Relaxed structures: Sr2Cu2ZrSe5

A uniaxial stress strained Sr2Cu2ZrSe5 along [010]. Positive strain is tensile. Indices refer to the conventional cell of the ordered crystal (C2/m). The atoms and the rest of the lattice relaxed, so that the only stress is the imposed one.

Sr2Cu2ZrSe5 (C2/m), relaxed in PBEsol (VASP):
{"group": "C2/m", "cell": {"a": 13.41, "b": 3.995, "c": 9.334, "beta": 115.78}, "sites": [["Cu", "4i", 0.0518, 0.5, 0.2796], ["Se", "2d", 0, 0.5, 0.5], ["Se", "4i", 0.1226, 0.5, 0.9476], ["Se", "4i", 0.1565, 0, 0.3067], ["Sr", "4i", 0.1714, 0, 0.7017], ["Zr", "2a", 0, 0, 0]]}

Sr2Cu2ZrSe5 (C2/m), -1.5% uniaxial strain along [010], relaxed in r2SCAN (VASP):
{"group": "C2/m", "cell": {"a": 13.672, "b": 3.985, "c": 9.545, "beta": 116.18}, "sites": [["Cu", "4i", 0.0527, 0.5, 0.2851], ["Se", "2d", 0, 0.5, 0.5], ["Se", "4i", 0.1191, 0.5, 0.9448], ["Se", "4i", 0.1557, 0, 0.3017], ["Sr", "4i", 0.1719, 0, 0.7027], ["Zr", "2a", 0, 0, 0]]}

Sr2Cu2ZrSe5 (C2/m), -1.5% uniaxial strain along [010], relaxed in PBEsol (VASP):
{"group": "C2/m", "cell": {"a": 13.494, "b": 3.935, "c": 9.359, "beta": 115.88}, "sites": [["Cu", "4i", 0.0506, 0.5, 0.2796], ["Se", "2d", 0, 0.5, 0.5], ["Se", "4i", 0.1229, 0.5, 0.947], ["Se", "4i", 0.1565, 0, 0.3066], ["Sr", "4i", 0.1718, 0, 0.703], ["Zr", "2a", 0, 0, 0]]}

Sr2Cu2ZrSe5 (C2/m), +1.5% uniaxial strain along [010], relaxed in r2SCAN (VASP):
{"group": "C2/m", "cell": {"a": 13.521, "b": 4.106, "c": 9.497, "beta": 116.09}, "sites": [["Cu", "4i", 0.0542, 0.5, 0.2849], ["Se", "2d", 0, 0.5, 0.5], ["Se", "4i", 0.1189, 0.5, 0.9465], ["Se", "4i", 0.1552, 0, 0.3027], ["Sr", "4i", 0.1715, 0, 0.7006], ["Zr", "2a", 0, 0, 0]]}

Sr2Cu2ZrSe5 (C2/m), +1.5% uniaxial strain along [010], relaxed in PBEsol (VASP):
{"group": "C2/m", "cell": {"a": 13.329, "b": 4.054, "c": 9.309, "beta": 115.7}, "sites": [["Cu", "4i", 0.053, 0.5, 0.2796], ["Se", "2d", 0, 0.5, 0.5], ["Se", "4i", 0.1224, 0.5, 0.9481], ["Se", "4i", 0.1564, 0, 0.3069], ["Sr", "4i", 0.171, 0, 0.7006], ["Zr", "2a", 0, 0, 0]]}

Sr2Cu2ZrSe5 (C2/m), +3% uniaxial strain along [010], relaxed in r2SCAN (VASP):
{"group": "C2/m", "cell": {"a": 13.454, "b": 4.167, "c": 9.47, "beta": 116.08}, "sites": [["Cu", "4i", 0.0551, 0.5, 0.2848], ["Se", "2d", 0, 0.5, 0.5], ["Se", "4i", 0.1188, 0.5, 0.9473], ["Se", "4i", 0.155, 0, 0.3033], ["Sr", "4i", 0.1713, 0, 0.6993], ["Zr", "2a", 0, 0, 0]]}

Sr2Cu2ZrSe5 (C2/m), +3% uniaxial strain along [010], relaxed in PBEsol (VASP):
{"group": "C2/m", "cell": {"a": 13.251, "b": 4.114, "c": 9.284, "beta": 115.64}, "sites": [["Cu", "4i", 0.054, 0.5, 0.2795], ["Se", "2d", 0, 0.5, 0.5], ["Se", "4i", 0.1222, 0.5, 0.9488], ["Se", "4i", 0.1562, 0, 0.3072], ["Sr", "4i", 0.1707, 0, 0.6995], ["Zr", "2a", 0, 0, 0]]}

Sr2Cu2ZrSe5 (C2/m), +3% uniaxial strain along [010], other dimensions held, relaxed in r2SCAN (VASP):
{"group": "C2/m", "cell": {"a": 13.595, "b": 4.167, "c": 9.522, "beta": 116.14}, "sites": [["Cu", "4i", 0.0547, 0.5, 0.285], ["Se", "2d", 0, 0.5, 0.5], ["Se", "4i", 0.1176, 0.5, 0.9469], ["Se", "4i", 0.1544, 0, 0.3021], ["Sr", "4i", 0.1716, 0, 0.6983], ["Zr", "2a", 0, 0, 0]]}

Sr2Cu2ZrSe5 (C2/m), +3% uniaxial strain along [010], other dimensions held, relaxed in PBEsol (VASP):
{"group": "C2/m", "cell": {"a": 13.41, "b": 4.114, "c": 9.334, "beta": 115.78}, "sites": [["Cu", "4i", 0.0538, 0.5, 0.28], ["Se", "2d", 0, 0.5, 0.5], ["Se", "4i", 0.1208, 0.5, 0.9485], ["Se", "4i", 0.1556, 0, 0.3062], ["Sr", "4i", 0.1711, 0, 0.6984], ["Zr", "2a", 0, 0, 0]]}
